Relaxed structures: SrIr2As2

In SrIr2As2, one As atom in 10 was replaced by Al, Si or Sn. All runs used one cell of 25 atoms, in which the atoms and the lattice relaxed.

SrIr2As2 (I4/mmm), relaxed in PBEsol (our DFT code):
{"group": "I4/mmm", "cell": {"a": 4.035, "c": 12.052}, "sites": [["As", "4e", 0, 0, 0.3663], ["Ir", "4d", 0, 0.5, 0.25], ["Sr", "2a", 0, 0, 0]]}

SrIr2As2 (I4/mmm), relaxed in BEEF-vdW (VASP):
{"group": "I4/mmm", "cell": {"a": 4.104, "c": 12.31}, "sites": [["As", "4e", 0, 0, 0.3654], ["Ir", "4d", 0, 0.5, 0.25], ["Sr", "2a", 0, 0, 0]]}

SrIr2As2 (I4/mmm), relaxed in r2SCAN+D3(BJ)-ATM (our DFT code):
{"group": "I4/mmm", "cell": {"a": 4.044, "c": 12.162}, "sites": [["As", "4e", 0, 0, 0.3646], ["Ir", "4d", 0, 0.5, 0.25], ["Sr", "2a", 0, 0, 0]]}

SrIr2As2 (I4/mmm), relaxed in HSE06 (our DFT code):
{"group": "I4/mmm", "cell": {"a": 4.039, "c": 12.218}, "sites": [["As", "4e", 0, 0, 0.3635], ["Ir", "4d", 0, 0.5, 0.25], ["Sr", "2a", 0, 0, 0]]}

Al substituting for As in SrIr2As2 (I4/mmm), 1 in 10, relaxed in r2SCAN (our DFT code):
{"group": "I4", "cell": {"a": 9.142, "c": 11.871}, "sites": [["Al", "2a", 0, 0, 0.8242], ["As", "2a", 0, 0, 0.5869], ["As", "8c", 0.0949, 0.7071, 0.0597], ["As", "8c", 0.0957, 0.7077, 0.3384], ["Ir", "4b", 0, 0.5, 0.4486], ["Ir", "8c", 0.0981, 0.1973, 0.4635], ["Ir", "8c", 0.1015, 0.1996, 0.9376], ["Sr", "2a", 0, 0, 0.1996], ["Sr", "8c", 0.1026, 0.6902, 0.6988]]}

Al substituting for As in SrIr2As2 (I4/mmm), 1 in 10, relaxed in PBEsol (our DFT code):
{"group": "I4", "cell": {"a": 9.102, "c": 11.647}, "sites": [["Al", "2a", 0, 0, 0.8219], ["As", "2a", 0, 0, 0.5877], ["As", "8c", 0.0947, 0.7063, 0.0629], ["As", "8c", 0.0964, 0.7077, 0.3352], ["Ir", "4b", 0, 0.5, 0.4478], ["Ir", "8c", 0.0979, 0.1977, 0.4631], ["Ir", "8c", 0.1017, 0.1997, 0.9387], ["Sr", "2a", 0, 0, 0.1996], ["Sr", "8c", 0.1023, 0.6909, 0.6989]]}

Al substituting for As in SrIr2As2 (I4/mmm), 1 in 10, relaxed in BEEF-vdW (VASP):
{"group": "I4", "cell": {"a": 9.257, "c": 11.9}, "sites": [["Al", "2a", 0, 0, 0.8235], ["As", "2a", 0, 0, 0.5882], ["As", "8c", 0.0945, 0.7073, 0.0615], ["As", "8c", 0.0951, 0.7079, 0.3365], ["Ir", "4b", 0, 0.5, 0.4486], ["Ir", "8c", 0.0984, 0.1974, 0.4638], ["Ir", "8c", 0.1018, 0.1999, 0.937], ["Sr", "2a", 0, 0, 0.1992], ["Sr", "8c", 0.1011, 0.6919, 0.6992]]}

Al substituting for As in SrIr2As2 (I4/mmm), 1 in 10, relaxed in HSE06 (our DFT code):
{"group": "I4", "cell": {"a": 9.108, "c": 11.816}, "sites": [["Al", "2a", 0, 0, 0.8248], ["As", "2a", 0, 0, 0.5848], ["As", "8c", 0.0952, 0.7067, 0.0601], ["As", "8c", 0.0965, 0.7069, 0.3381], ["Ir", "4b", 0, 0.5, 0.4487], ["Ir", "8c", 0.098, 0.1977, 0.4622], ["Ir", "8c", 0.1015, 0.1998, 0.939], ["Sr", "2a", 0, 0, 0.1999], ["Sr", "8c", 0.1023, 0.6907, 0.6989]]}

Si substituting for As in SrIr2As2 (I4/mmm), 1 in 10, relaxed in r2SCAN (our DFT code):
{"group": "I4", "cell": {"a": 9.078, "c": 12.158}, "sites": [["As", "2a", 0, 0, 0.567], ["As", "8c", 0.0979, 0.7022, 0.0627], ["As", "8c", 0.0984, 0.7023, 0.3359], ["Ir", "4b", 0, 0.5, 0.449], ["Ir", "8c", 0.0998, 0.2, 0.4525], ["Ir", "8c", 0.1003, 0.1995, 0.9457], ["Si", "2a", 0, 0, 0.8453], ["Sr", "2a", 0, 0, 0.1994], ["Sr", "8c", 0.0983, 0.7015, 0.7007]]}

Si substituting for As in SrIr2As2 (I4/mmm), 1 in 10, relaxed in PBEsol (our DFT code):
{"group": "I4", "cell": {"a": 9.042, "c": 11.896}, "sites": [["As", "2a", 0, 0, 0.5729], ["As", "8c", 0.0972, 0.7033, 0.0651], ["As", "8c", 0.0974, 0.7034, 0.3335], ["Ir", "4b", 0, 0.5, 0.4491], ["Ir", "8c", 0.0999, 0.1995, 0.4545], ["Ir", "8c", 0.1004, 0.1993, 0.9437], ["Si", "2a", 0, 0, 0.8399], ["Sr", "2a", 0, 0, 0.1993], ["Sr", "8c", 0.0987, 0.7003, 0.7006]]}

Si substituting for As in SrIr2As2 (I4/mmm), 1 in 10, relaxed in BEEF-vdW (VASP):
{"group": "I4", "cell": {"a": 9.19, "c": 12.183}, "sites": [["As", "2a", 0, 0, 0.5694], ["As", "8c", 0.0975, 0.703, 0.0643], ["As", "8c", 0.0976, 0.7027, 0.3342], ["Ir", "4b", 0, 0.5, 0.4492], ["Ir", "8c", 0.1001, 0.2, 0.4533], ["Ir", "8c", 0.1003, 0.1993, 0.9443], ["Si", "2a", 0, 0, 0.843], ["Sr", "2a", 0, 0, 0.1993], ["Sr", "8c", 0.0979, 0.7025, 0.7014]]}

Si substituting for As in SrIr2As2 (I4/mmm), 1 in 10, relaxed in HSE06 (our DFT code):
{"group": "I4", "cell": {"a": 9.048, "c": 12.089}, "sites": [["As", "2a", 0, 0, 0.5676], ["As", "8c", 0.0978, 0.7024, 0.0626], ["As", "8c", 0.0982, 0.7025, 0.336], ["Ir", "4b", 0, 0.5, 0.449], ["Ir", "8c", 0.0998, 0.1999, 0.4528], ["Ir", "8c", 0.1004, 0.1995, 0.9455], ["Si", "2a", 0, 0, 0.845], ["Sr", "2a", 0, 0, 0.1995], ["Sr", "8c", 0.0984, 0.7012, 0.7006]]}

Sn substituting for As in SrIr2As2 (I4/mmm), 1 in 10, relaxed in r2SCAN (our DFT code):
{"group": "I4", "cell": {"a": 9.117, "c": 12.311}, "sites": [["As", "2a", 0, 0, 0.5604], ["As", "8c", 0.1019, 0.6961, 0.0638], ["As", "8c", 0.1041, 0.6985, 0.338], ["Ir", "4b", 0, 0.5, 0.4484], ["Ir", "8c", 0.0977, 0.2001, 0.447], ["Ir", "8c", 0.1019, 0.203, 0.9593], ["Sn", "2a", 0, 0, 0.8255], ["Sr", "2a", 0, 0, 0.2005], ["Sr", "8c", 0.1026, 0.6929, 0.6961]]}

Sn substituting for As in SrIr2As2 (I4/mmm), 1 in 10, relaxed in PBEsol (our DFT code):
{"group": "I4", "cell": {"a": 9.073, "c": 12.095}, "sites": [["As", "2a", 0, 0, 0.5632], ["As", "8c", 0.1018, 0.6956, 0.0663], ["As", "8c", 0.1047, 0.6987, 0.3354], ["Ir", "4b", 0, 0.5, 0.4477], ["Ir", "8c", 0.0976, 0.2002, 0.4472], ["Ir", "8c", 0.1018, 0.2025, 0.9594], ["Sn", "2a", 0, 0, 0.8222], ["Sr", "2a", 0, 0, 0.2008], ["Sr", "8c", 0.1027, 0.6926, 0.6962]]}

Sn substituting for As in SrIr2As2 (I4/mmm), 1 in 10, relaxed in BEEF-vdW (VASP):
{"group": "I4", "cell": {"a": 9.232, "c": 12.365}, "sites": [["As", "2a", 0, 0, 0.5613], ["As", "8c", 0.1021, 0.6951, 0.0655], ["As", "8c", 0.1047, 0.6984, 0.3363], ["Ir", "4b", 0, 0.5, 0.4478], ["Ir", "8c", 0.0975, 0.2002, 0.4464], ["Ir", "8c", 0.1021, 0.2032, 0.9604], ["Sn", "2a", 0, 0, 0.8249], ["Sr", "2a", 0, 0, 0.2001], ["Sr", "8c", 0.1025, 0.6934, 0.6959]]}

Sn substituting for As in SrIr2As2 (I4/mmm), 1 in 10, relaxed in r2SCAN+D3(BJ)-ATM (our DFT code):
{"group": "I4", "cell": {"a": 9.095, "c": 12.206}, "sites": [["As", "2a", 0, 0, 0.5619], ["As", "8c", 0.1018, 0.6961, 0.0645], ["As", "8c", 0.1041, 0.6989, 0.3371], ["Ir", "4b", 0, 0.5, 0.448], ["Ir", "8c", 0.0977, 0.2, 0.4473], ["Ir", "8c", 0.1019, 0.2029, 0.959], ["Sn", "2a", 0, 0, 0.8242], ["Sr", "2a", 0, 0, 0.2005], ["Sr", "8c", 0.1027, 0.6926, 0.6964]]}

Sn substituting for As in SrIr2As2 (I4/mmm), 1 in 10, relaxed in HSE06 (our DFT code):
{"group": "I4", "cell": {"a": 9.087, "c": 12.247}, "sites": [["As", "2a", 0, 0, 0.5617], ["As", "8c", 0.1015, 0.6967, 0.0633], ["As", "8c", 0.1037, 0.699, 0.3384], ["Ir", "4b", 0, 0.5, 0.4485], ["Ir", "8c", 0.0978, 0.1998, 0.4481], ["Ir", "8c", 0.1019, 0.2029, 0.9582], ["Sn", "2a", 0, 0, 0.824], ["Sr", "2a", 0, 0, 0.2006], ["Sr", "8c", 0.1028, 0.6921, 0.6961]]}
